Relaxed surfaces of Ca2Pd2CoSi (C2/m)

Miller indices refer to the conventional cell with roughly a = 8.3 Å, b = 5.5 Å, c = 4.7 Å, beta = 116.7°. A slab's termination, or an adsorbate's site, needn't be the most stable one. Unless it was free, the lattice is the bulk crystal's, which may come from another functional.

A (20-1) slab (16 Ca, 8 Co, 16 Pd and 8 Si atoms), relaxed in PBEsol:
48
Lattice="5.3959 0 0 -0.2236 9.4716 0 0 0 30.7303" pbc="T T F"
Ca 2.395 7.94 7.762
Si 0.026 0.033 7.881
Ca 5.292 3.094 7.899
Pd 3.787 0.755 9.424
Pd 4.986 7.688 9.389
Co 1.272 0.815 9.543
Pd 2.488 3.128 9.495
Pd 1.07 5.421 9.483
Co 3.762 5.431 9.684
Ca 5.047 3.002 10.949
Ca 2.214 7.744 10.88
Si 2.426 1.475 11.525
Si 4.999 6.153 11.478
Ca 4.914 9.324 11.821
Ca 2.318 4.594 11.924
Pd 0.888 2.132 13.412
Co 3.614 2.142 13.43
Pd 4.9 4.51 13.407
Co 0.793 6.883 13.396
Pd 3.49 6.889 13.374
Pd 2.07 9.234 13.385
Ca 2.063 4.413 14.9
Ca 4.641 9.168 14.86
Si 1.988 7.58 15.349
Si 4.805 2.853 15.381
Ca 4.73 6.021 15.83
Ca 2.152 1.265 15.87
Pd 4.723 1.199 17.345
Co 0.604 3.55 17.335
Pd 1.893 5.923 17.324
Pd 0.509 8.301 17.318
Co 3.179 8.291 17.3
Pd 3.303 3.545 17.356
Ca 4.475 5.839 18.806
Ca 1.878 1.109 18.909
Si 4.366 8.958 19.206
Si 1.794 4.281 19.252
Ca 4.579 2.689 19.85
Ca 1.746 7.431 19.781
Co 3.031 5.002 21.046
Co 0.348 0.146 21.188
Pd 0.327 5.012 21.248
Pd 4.305 7.306 21.235
Pd 3.229 0.206 21.306
Pd 1.807 2.746 21.341
Si 1.595 0.928 22.85
Ca 1.501 7.339 22.831
Ca 4.398 2.493 22.968

A (100) slab (16 Ca, 8 Co, 16 Pd and 8 Si atoms), relaxed in PBEsol:
48
Lattice="4.8185 0 0 0 11.0132 0 0 0 30.1503" pbc="T T F"
Si 0.054 0 7.751
Co 2.56 0 7.778
Ca 3.424 2.69 8.228
Ca 3.424 8.323 8.228
Pd 1.044 1.427 9.447
Pd 1.044 9.586 9.447
Pd 1.048 4.147 9.548
Pd 1.048 6.866 9.548
Ca 3.388 0 10.329
Ca 3.416 5.507 10.271
Co 4.512 2.746 11.256
Si 2.179 2.761 11.298
Si 2.179 8.252 11.298
Co 4.512 8.267 11.256
Ca 0.822 0 12.283
Ca 0.834 5.507 12.292
Pd 3.183 1.376 13.195
Pd 3.187 4.132 13.181
Pd 3.187 6.882 13.181
Pd 3.183 9.637 13.195
Ca 0.726 2.755 14.069
Ca 0.726 8.258 14.069
Co 1.853 0 15.067
Si 4.272 0 15.083
Co 1.849 5.507 15.084
Si 4.248 5.507 15.068
Ca 2.976 2.751 16.081
Ca 2.976 8.262 16.081
Pd 0.515 1.375 16.969
Pd 0.519 4.13 16.955
Pd 0.519 6.883 16.955
Pd 0.515 9.638 16.969
Ca 2.868 0 17.859
Ca 2.88 5.507 17.868
Si 1.523 2.746 18.852
Co 4.008 2.761 18.894
Si 1.523 8.268 18.852
Co 4.008 8.252 18.894
Ca 0.314 5.507 19.821
Ca 0.286 0 19.879
Pd 2.654 1.36 20.602
Pd 2.654 9.654 20.602
Pd 2.659 4.079 20.703
Pd 2.659 6.934 20.703
Ca 0.278 2.817 21.922
Ca 0.278 8.197 21.922
Co 1.142 5.507 22.372
Si 3.648 5.507 22.4

A (310) slab (20 Ca, 10 Co, 20 Pd and 10 Si atoms), relaxed in PBEsol:
60
Lattice="9.3312 0 0 -2.1999 9.3825 0 0 0 26.4837" pbc="T T F"
Pd 7.71 2.899 7.786
Ca 7.582 0.217 8.205
Ca 2.828 4.267 8.242
Ca 1.755 9 8.242
Ca 6.349 5.34 8.27
Si 0.489 2.246 8.787
Pd 5.233 2.321 8.774
Co -0.105 4.634 8.823
Si -0.542 6.999 8.848
Pd 4.063 7.001 8.856
Co -1.139 9.225 8.865
Pd 2.696 1.764 9.783
Pd 1.6 6.451 9.859
Ca 7.349 3.089 10.604
Ca 6.297 7.794 10.693
Si 4.914 1.105 10.908
Co 4.286 3.488 10.917
Si 3.822 5.756 10.95
Co 3.197 8.224 10.923
Pd 0.212 1.16 10.99
Pd -0.903 5.838 11.005
Ca 1.235 3.929 11.201
Ca 0.155 8.647 11.233
Pd 7.1 0.597 12.085
Pd 5.994 5.279 12.088
Ca 2.541 1.927 13.026
Ca 1.449 6.603 13.015
Si 0 0.012 13.245
Pd 4.666 0.008 13.236
Co -0.55 2.346 13.242
Pd 3.566 4.683 13.247
Si 8.231 4.679 13.238
Co -1.65 7.037 13.242
Ca 5.69 2.764 13.458
Ca 4.582 7.471 13.469
Pd 1.131 4.094 14.399
Pd 0.037 8.795 14.395
Ca 6.997 0.762 15.283
Ca 5.876 5.427 15.251
Pd 8.019 3.531 15.494
Pd 6.934 8.236 15.478
Si 2.21 8.318 15.534
Co 3.945 1.204 15.567
Si 3.318 3.586 15.575
Co 2.834 5.85 15.561
Ca -0.265 6.28 15.791
Ca 0.882 1.603 15.88
Pd 4.432 7.623 16.625
Pd 5.535 2.927 16.701
Co 7.17 4.849 17.619
Pd 1.969 7.072 17.628
Si 6.573 7.075 17.636
Co 8.336 0.058 17.661
Pd 2.999 2.37 17.71
Si 7.743 2.445 17.697
Ca 5.403 0.424 18.242
Ca 4.276 5.074 18.242
Ca -0.318 8.733 18.214
Ca 0.649 4.475 18.279
Pd 0.521 1.792 18.698

A (11-1) slab (16 Ca, 8 Co, 16 Pd and 8 Si atoms), relaxed in PBEsol:
48
Lattice="5.1406 0 0 0.3893 10.7848 0 0 0 29.5025" pbc="T T F"
Pd 4.693 2.854 7.597
Si 2.169 2.942 7.846
Ca 3.747 0.119 8.141
Ca 3.801 5.477 8.155
Pd 1.171 1.307 9.262
Co 1.19 4.248 9.376
Pd 1.3 6.935 9.391
Co 1.297 9.523 9.622
Ca 3.963 2.769 10.237
Ca 4.055 8.147 10.215
Pd 2.803 5.37 11.05
Si 5.289 5.443 11.149
Pd 3.027 10.765 11.062
Si 5.085 0.013 11.209
Ca 1.515 2.587 11.977
Ca 1.676 7.964 12.051
Pd 4.258 3.941 12.938
Co 4.158 1.242 12.969
Co 4.333 6.633 12.951
Pd 4.443 9.32 12.958
Ca 1.869 5.262 13.828
Ca 2.072 10.664 13.836
Pd 0.593 2.485 14.729
Si 3.15 2.491 14.74
Pd 0.749 7.856 14.773
Si 3.332 7.85 14.763
Ca 4.613 5.079 15.674
Ca 4.8 10.462 15.666
Pd 2.04 1.021 16.545
Co 2.325 9.099 16.534
Co 2.149 3.708 16.551
Pd 2.225 6.4 16.564
Ca 4.807 2.377 17.451
Ca 4.967 7.754 17.525
Si 1.397 10.328 18.294
Si 1.193 4.898 18.354
Pd 3.845 10.361 18.441
Pd 3.68 4.971 18.452
Ca 2.428 2.194 19.288
Ca 2.52 7.572 19.265
Co 0.045 0.818 19.88
Pd 5.183 3.406 20.112
Co 5.293 6.093 20.126
Pd 5.312 9.034 20.24
Ca 2.682 4.864 21.347
Ca 2.736 10.222 21.362
Si 4.313 7.399 21.656
Pd 1.79 7.487 21.906
